Relaxed structures from a DFT study of Al on In's site next to interstitial H in In2O3 (Ia-3)

They can include metastable forms and reference structures, such as a clean host or a free molecule. Learned potentials proposed many of the starting structures, and made any amorphous part.

A periodic cell (AlHIn63O96, charge +1), relaxed in HSE06:
161
Lattice="-10.1395 0 10.1395 -10.1395 0 -10.1395 0 -10.1395 -10.1395" pbc="T T T"
In -10.468 -10.138 -17.835
O -9.061 -9.01 -16.775
O -12.037 -8.728 -16.279
H -12.611 -8.353 -15.585
In -10.113 -7.547 -15.584
In -7.621 -9.797 -15.202
O -13.597 -8.953 -14.144
O -11.263 -6.643 -14.066
O -9.034 -8.563 -14.034
O -6.264 -9.026 -13.641
In -9.797 -10.136 -12.672
In -4.727 -10.138 -12.657
In -12.68 -7.599 -12.673
In -7.599 -7.605 -12.668
In -10.485 -5.065 -12.686
O -11.336 -9.019 -11.717
O -8.949 -6.185 -11.712
O -14.095 -8.579 -11.352
O -8.57 -8.943 -11.255
O -3.96 -8.563 -11.287
O -6.172 -6.637 -11.316
O -11.707 -6.26 -11.28
O -11.258 -3.504 -11.338
In -10.136 -7.602 -10.487
In -12.673 -9.797 -10.142
In -2.58 -9.749 -10.073
In -7.594 -5.417 -10.142
In -12.678 -4.725 -10.149
In -15.21 -7.606 -9.801
In -10.126 -2.547 -9.814
In -5.036 -7.579 -9.747
O -16.782 -8.95 -9.019
O -6.601 -8.939 -9.017
O -11.256 -8.568 -8.952
O -9.007 -6.636 -8.95
O -13.638 -6.265 -9.032
O -8.568 -3.883 -9.023
O -14.088 -3.505 -8.952
O -11.702 -1.164 -9.037
O -3.357 -6.329 -8.911
O -1.237 -8.456 -8.769
O -14.023 -9.025 -8.578
O -16.403 -6.188 -8.58
O -6.223 -6.18 -8.563
O -11.327 -3.933 -8.575
O -8.932 -1.119 -8.595
O -3.805 -8.887 -8.425
Al -2.564 -7.528 -7.668
In -10.486 -10.137 -7.602
In -5.388 -10.105 -7.588
In -17.748 -7.602 -7.619
In -12.676 -7.606 -7.606
In -7.606 -7.604 -7.605
In -14.863 -5.074 -7.611
In -9.797 -5.071 -7.605
In -4.687 -5.102 -7.578
In -12.674 -2.534 -7.623
In -7.591 -2.548 -7.61
O -1.257 -6.299 -6.783
O -8.95 -9.02 -6.632
O -11.337 -6.183 -6.637
O -16.407 -3.961 -6.644
O -6.253 -3.968 -6.629
O -14.018 -1.141 -6.642
O -16.375 -8.573 -6.26
O -6.202 -8.561 -6.256
O -3.832 -6.764 -6.34
O -14.105 -6.643 -6.264
O -9.038 -3.487 -6.271
O -11.242 -1.449 -6.278
O -11.714 -8.943 -6.183
O -8.576 -6.257 -6.189
O -18.722 -6.25 -6.205
O -13.631 -3.872 -6.191
O -3.504 -3.901 -6.182
O -6.653 -1.19 -6.188
In -10.142 -7.605 -5.409
In -15.232 -2.556 -5.424
In -5.076 -2.536 -5.407
In -7.611 -9.798 -5.062
In -12.678 -5.419 -5.067
In -2.513 -5.434 -5.12
In -17.749 -4.721 -5.072
In -7.609 -4.723 -5.069
In -12.719 -0.474 -5.041
In -5.074 -7.596 -4.753
In -15.218 -7.607 -4.722
In -10.133 -2.527 -4.728
O -16.785 -6.267 -3.956
O -6.634 -6.265 -3.963
O -11.704 -3.869 -3.965
O -1.567 -3.886 -3.969
O -13.644 -8.945 -3.927
O -9.028 -8.575 -3.862
O -11.26 -6.641 -3.867
O -16.329 -3.514 -3.877
O -6.19 -3.501 -3.874
O -14.123 -1.6 -3.855
O -3.957 -1.565 -3.87
O -8.584 -1.188 -3.949
O -6.244 -9.019 -3.506
O -14.018 -6.19 -3.501
O -3.876 -6.197 -3.549
O -19.088 -3.955 -3.509
O -8.946 -3.952 -3.507
O -11.343 -1.134 -3.499
In -9.807 -10.133 -2.513
In -12.677 -7.606 -2.517
In -7.61 -7.605 -2.527
In -15.554 -5.076 -2.531
In -10.477 -5.075 -2.535
In -5.409 -5.071 -2.546
In -12.673 -2.565 -2.507
In -17.745 -2.537 -2.54
In -7.607 -2.535 -2.527
In -2.538 -2.528 -2.532
In -14.872 -0.007 -2.529
O -8.951 -6.19 -1.556
O -3.874 -3.955 -1.576
O -16.401 -1.123 -1.566
O -6.269 -1.113 -1.563
O -11.34 -9.023 -1.478
O -14.008 -3.981 -1.542
O -6.179 -6.637 -1.202
O -11.246 -3.52 -1.184
O -19.161 -1.569 -1.2
O -9.026 -1.558 -1.193
O -8.589 -8.941 -1.092
O -11.709 -6.268 -1.108
O -16.775 -3.876 -1.118
O -6.63 -3.875 -1.117
O -13.643 -1.202 -1.114
O -3.507 -1.177 -1.09
In -10.171 -7.598 -0.297
In -15.205 -2.554 -0.336
In -5.072 -2.531 -0.342
In -7.603 -5.41 -0.008
In -12.655 -4.748 0.033
In -17.73 -0.348 -0.014
In -7.593 -0.335 0.007
In -10.134 -2.527 0.345
O -8.575 -3.88 1.114
O -11.709 -1.19 1.117
O -9.021 -6.647 1.192
O -14.092 -3.544 1.202
O -16.315 -1.573 1.194
O -6.166 -1.547 1.206
O -11.331 -3.932 1.577
O -8.941 -1.107 1.567
In -9.821 -5.079 2.515
In -12.681 -2.529 2.535
In -7.605 -2.529 2.531
In -15.56 -0.003 2.535
O -14.027 -1.125 3.509
O -9.035 -3.511 3.869
O -11.266 -1.562 3.881
O -6.628 -1.186 3.955
In -12.679 -0.34 5.078
In -10.142 -2.53 5.412
O -8.58 -1.193 6.19
O -11.338 -1.105 6.649

A periodic cell (AlHIn63O96, charge +1), relaxed in DD-r2SCAN (23.2% exact exchange):
161
Lattice="-10.079 0 10.079 -10.079 0 -10.079 0 -10.079 -10.079" pbc="T T T"
In -10.408 -10.073 -17.724
O -8.999 -8.958 -16.673
O -11.95 -8.685 -16.184
H -12.524 -8.301 -15.501
In -10.049 -7.504 -15.488
In -7.575 -9.74 -15.112
O -13.516 -8.898 -14.061
O -11.194 -6.605 -13.98
O -8.982 -8.512 -13.946
O -6.229 -8.976 -13.559
In -9.739 -10.076 -12.595
In -12.605 -7.552 -12.596
In -7.553 -7.56 -12.591
In -10.421 -5.035 -12.61
O -11.27 -8.967 -11.646
O -8.892 -6.145 -11.642
O -14.013 -8.527 -11.285
O -6.131 -6.597 -11.25
O -11.187 -3.482 -11.272
O -8.518 -8.887 -11.184
O -3.939 -8.513 -11.222
O -11.636 -6.224 -11.209
In -10.076 -7.557 -10.424
In -12.597 -9.739 -10.081
In -7.548 -5.383 -10.081
In -12.6 -4.697 -10.088
In -2.565 -9.693 -10.014
In -10.065 -2.53 -9.755
In -15.118 -7.56 -9.742
In -5.005 -7.532 -9.691
O -16.681 -8.894 -8.967
O -6.56 -8.883 -8.967
O -13.555 -6.23 -8.98
O -8.516 -3.856 -8.972
O -11.632 -1.158 -8.983
O -11.185 -8.517 -8.896
O -8.956 -6.596 -8.895
O -3.338 -6.291 -8.862
O -14.005 -3.484 -8.895
O -1.225 -8.402 -8.72
O -13.936 -8.974 -8.526
O -16.306 -6.148 -8.528
O -6.189 -6.14 -8.512
O -11.261 -3.912 -8.524
O -8.877 -1.107 -8.54
O -3.778 -8.836 -8.374
In -10.422 -10.077 -7.556
In -17.64 -7.556 -7.572
In -12.6 -7.56 -7.56
In -7.56 -7.559 -7.56
Al -2.546 -7.481 -7.628
In -14.774 -5.043 -7.565
In -9.738 -5.041 -7.56
In -12.596 -2.519 -7.575
In -7.545 -2.533 -7.564
In -5.353 -10.044 -7.543
In -4.66 -5.073 -7.531
O -1.249 -6.262 -6.742
O -8.893 -8.969 -6.593
O -11.271 -6.143 -6.598
O -16.31 -3.939 -6.604
O -6.217 -3.948 -6.59
O -13.93 -1.129 -6.602
O -3.806 -6.728 -6.303
O -16.271 -8.523 -6.224
O -6.161 -8.509 -6.221
O -14.023 -6.603 -6.229
O -18.608 -6.214 -6.165
O -13.549 -3.846 -6.151
O -8.986 -3.467 -6.236
O -11.171 -1.443 -6.241
O -11.644 -8.888 -6.143
O -8.524 -6.223 -6.149
O -3.483 -3.876 -6.143
O -6.612 -1.186 -6.148
In -10.08 -7.559 -5.377
In -15.139 -2.539 -5.39
In -5.045 -2.522 -5.374
In -2.495 -5.401 -5.09
In -7.564 -9.74 -5.032
In -12.602 -5.386 -5.037
In -17.642 -4.693 -5.041
In -7.563 -4.696 -5.038
In -12.641 -0.469 -5.01
In -15.126 -7.562 -4.695
In -5.042 -7.551 -4.726
In -10.072 -2.513 -4.701
O -13.562 -8.89 -3.907
O -16.685 -6.232 -3.935
O -6.594 -6.231 -3.942
O -1.557 -3.861 -3.948
O -11.635 -3.843 -3.944
O -16.228 -3.493 -3.851
O -8.532 -1.184 -3.928
O -8.976 -8.524 -3.837
O -11.189 -6.602 -3.842
O -6.151 -3.48 -3.848
O -14.039 -1.59 -3.829
O -3.935 -1.556 -3.844
O -6.209 -8.967 -3.485
O -13.931 -6.151 -3.48
O -3.85 -6.156 -3.529
O -18.971 -3.934 -3.487
O -8.89 -3.931 -3.485
O -11.276 -1.124 -3.476
In -9.749 -10.072 -2.498
In -12.6 -7.562 -2.502
In -7.563 -7.56 -2.512
In -15.459 -5.046 -2.517
In -10.414 -5.045 -2.519
In -5.375 -5.041 -2.531
In -17.638 -2.521 -2.524
In -12.596 -2.549 -2.491
In -7.562 -2.52 -2.512
In -2.522 -2.513 -2.517
In -14.782 -0.006 -2.514
In -4.699 0.001 -2.503
O -3.848 -3.935 -1.567
O -16.304 -1.113 -1.557
O -6.232 -1.105 -1.553
O -11.274 -8.973 -1.471
O -8.896 -6.151 -1.546
O -13.922 -3.96 -1.533
O -6.138 -6.598 -1.197
O -11.176 -3.498 -1.178
O -19.048 -1.559 -1.194
O -8.974 -1.549 -1.187
O -8.537 -8.885 -1.082
O -11.64 -6.233 -1.099
O -16.675 -3.851 -1.109
O -6.59 -3.85 -1.107
O -13.561 -1.197 -1.104
O -3.484 -1.172 -1.08
In -10.11 -7.553 -0.294
In -15.114 -2.538 -0.333
In -5.041 -2.517 -0.339
In -7.557 -5.378 -0.007
In -12.58 -4.72 0.032
In -17.624 -0.344 -0.013
In -7.547 -0.332 0.008
In -10.073 -2.513 0.343
O -8.523 -3.854 1.105
O -11.639 -1.185 1.108
O -8.968 -6.607 1.188
O -14.011 -3.522 1.197
O -16.215 -1.564 1.19
O -6.125 -1.538 1.202
O -11.265 -3.912 1.569
O -8.884 -1.098 1.558
In -9.761 -5.049 2.501
In -12.606 -2.514 2.52
In -7.558 -2.514 2.517
In -15.465 -0.003 2.521
O -13.941 -1.116 3.489
O -8.983 -3.489 3.844
O -11.196 -1.553 3.856
O -6.588 -1.18 3.935
In -12.603 -0.338 5.047
In -10.08 -2.514 5.379
O -8.527 -1.187 6.15
O -11.272 -1.096 6.61

A periodic cell (AlHIn63O96, charge +1), relaxed in r2SCAN:
161
Lattice="-10.1569 0 10.1569 -10.1569 0 -10.1569 0 -10.1569 -10.1569" pbc="T T T"
In -10.487 -10.152 -17.865
O -9.071 -9.027 -16.804
O -12.053 -8.747 -16.312
H -12.624 -8.367 -15.612
In -10.13 -7.562 -15.61
In -7.634 -9.815 -15.229
O -13.619 -8.968 -14.168
O -9.051 -8.577 -14.056
O -11.281 -6.656 -14.089
O -6.276 -9.044 -13.663
In -9.813 -10.153 -12.693
In -4.735 -10.156 -12.679
In -12.703 -7.61 -12.694
In -7.611 -7.618 -12.69
In -10.502 -5.074 -12.708
O -11.356 -9.035 -11.738
O -8.962 -6.194 -11.733
O -14.12 -8.591 -11.371
O -11.275 -3.508 -11.358
O -8.583 -8.958 -11.272
O -3.969 -8.577 -11.308
O -6.18 -6.65 -11.336
O -11.728 -6.271 -11.297
In -10.153 -7.615 -10.505
In -12.694 -9.813 -10.159
In -7.606 -5.425 -10.159
In -12.698 -4.733 -10.166
In -2.586 -9.766 -10.089
In -15.235 -7.619 -9.817
In -5.043 -7.589 -9.764
In -10.142 -2.55 -9.83
O -11.722 -1.166 -9.053
O -16.812 -8.964 -9.035
O -6.611 -8.953 -9.036
O -11.273 -8.581 -8.966
O -9.024 -6.649 -8.965
O -13.659 -6.276 -9.048
O -8.58 -3.888 -9.04
O -14.112 -3.509 -8.965
O -3.358 -6.341 -8.924
O -1.24 -8.464 -8.784
O -14.045 -9.042 -8.591
O -16.431 -6.197 -8.592
O -6.236 -6.188 -8.576
O -11.346 -3.941 -8.589
O -8.945 -1.119 -8.607
O -3.808 -8.898 -8.433
Al -2.566 -7.541 -7.682
In -10.504 -10.155 -7.615
In -5.394 -10.121 -7.602
In -17.778 -7.615 -7.63
In -12.697 -7.619 -7.619
In -7.618 -7.617 -7.619
In -14.888 -5.082 -7.624
In -9.812 -5.08 -7.618
In -4.695 -5.112 -7.589
In -7.603 -2.553 -7.623
In -12.692 -2.538 -7.633
O -1.26 -6.314 -6.799
O -16.435 -3.969 -6.657
O -14.039 -1.141 -6.655
O -8.963 -9.037 -6.645
O -11.356 -6.192 -6.65
O -6.264 -3.977 -6.642
O -3.834 -6.781 -6.353
O -16.399 -8.587 -6.271
O -6.21 -8.574 -6.268
O -14.13 -6.656 -6.276
O -9.053 -3.493 -6.283
O -11.256 -1.454 -6.29
O -11.735 -8.958 -6.192
O -18.752 -6.261 -6.214
O -8.588 -6.27 -6.198
O -13.652 -3.877 -6.2
O -3.509 -3.906 -6.191
O -6.665 -1.194 -6.197
In -10.158 -7.618 -5.419
In -15.257 -2.559 -5.433
In -5.084 -2.541 -5.415
In -7.622 -9.815 -5.071
In -12.699 -5.429 -5.075
In -2.514 -5.443 -5.13
In -17.779 -4.729 -5.081
In -7.621 -4.731 -5.077
In -12.738 -0.473 -5.05
In -5.081 -7.608 -4.763
In -15.244 -7.621 -4.73
In -10.149 -2.532 -4.737
O -16.815 -6.279 -3.964
O -6.646 -6.277 -3.971
O -11.725 -3.875 -3.973
O -1.57 -3.892 -3.976
O -8.596 -1.192 -3.957
O -13.665 -8.96 -3.935
O -9.044 -8.589 -3.868
O -11.277 -6.655 -3.873
O -16.355 -3.519 -3.883
O -6.2 -3.505 -3.879
O -14.147 -1.605 -3.86
O -3.964 -1.569 -3.875
O -3.88 -6.204 -3.556
O -6.255 -9.034 -3.511
O -14.04 -6.201 -3.505
O -19.119 -3.963 -3.513
O -8.96 -3.96 -3.511
O -11.362 -1.134 -3.503
In -5.417 -5.08 -2.55
In -9.824 -10.15 -2.517
In -12.697 -7.621 -2.521
In -7.622 -7.619 -2.531
In -15.58 -5.085 -2.536
In -10.495 -5.085 -2.538
In -12.694 -2.569 -2.511
In -17.774 -2.541 -2.545
In -7.62 -2.54 -2.531
In -2.541 -2.532 -2.536
In -14.895 -0.006 -2.534
O -8.966 -6.201 -1.559
O -3.879 -3.963 -1.58
O -16.428 -1.123 -1.571
O -6.28 -1.115 -1.566
O -11.36 -9.043 -1.481
O -14.03 -3.99 -1.546
O -6.188 -6.65 -1.204
O -11.264 -3.525 -1.186
O -19.193 -1.573 -1.202
O -9.042 -1.562 -1.195
O -8.602 -8.955 -1.092
O -11.731 -6.281 -1.109
O -16.805 -3.882 -1.119
O -6.642 -3.882 -1.117
O -13.664 -1.205 -1.115
O -3.51 -1.18 -1.089
In -10.189 -7.613 -0.295
In -15.23 -2.558 -0.337
In -5.08 -2.536 -0.342
In -7.616 -5.42 -0.007
In -12.678 -4.757 0.034
In -17.759 -0.348 -0.014
In -7.605 -0.335 0.008
In -10.151 -2.532 0.346
O -8.588 -3.886 1.115
O -11.73 -1.193 1.118
O -9.036 -6.659 1.196
O -14.118 -3.549 1.205
O -16.341 -1.577 1.197
O -6.174 -1.551 1.21
O -11.351 -3.94 1.582
O -8.955 -1.108 1.571
In -9.838 -5.088 2.521
In -12.704 -2.533 2.539
In -7.617 -2.533 2.536
In -15.586 -0.002 2.54
O -14.05 -1.125 3.515
O -9.051 -3.515 3.875
O -11.284 -1.567 3.887
O -6.639 -1.188 3.963
In -12.7 -0.341 5.086
In -10.158 -2.533 5.421
O -8.592 -1.195 6.2
O -11.357 -1.106 6.662
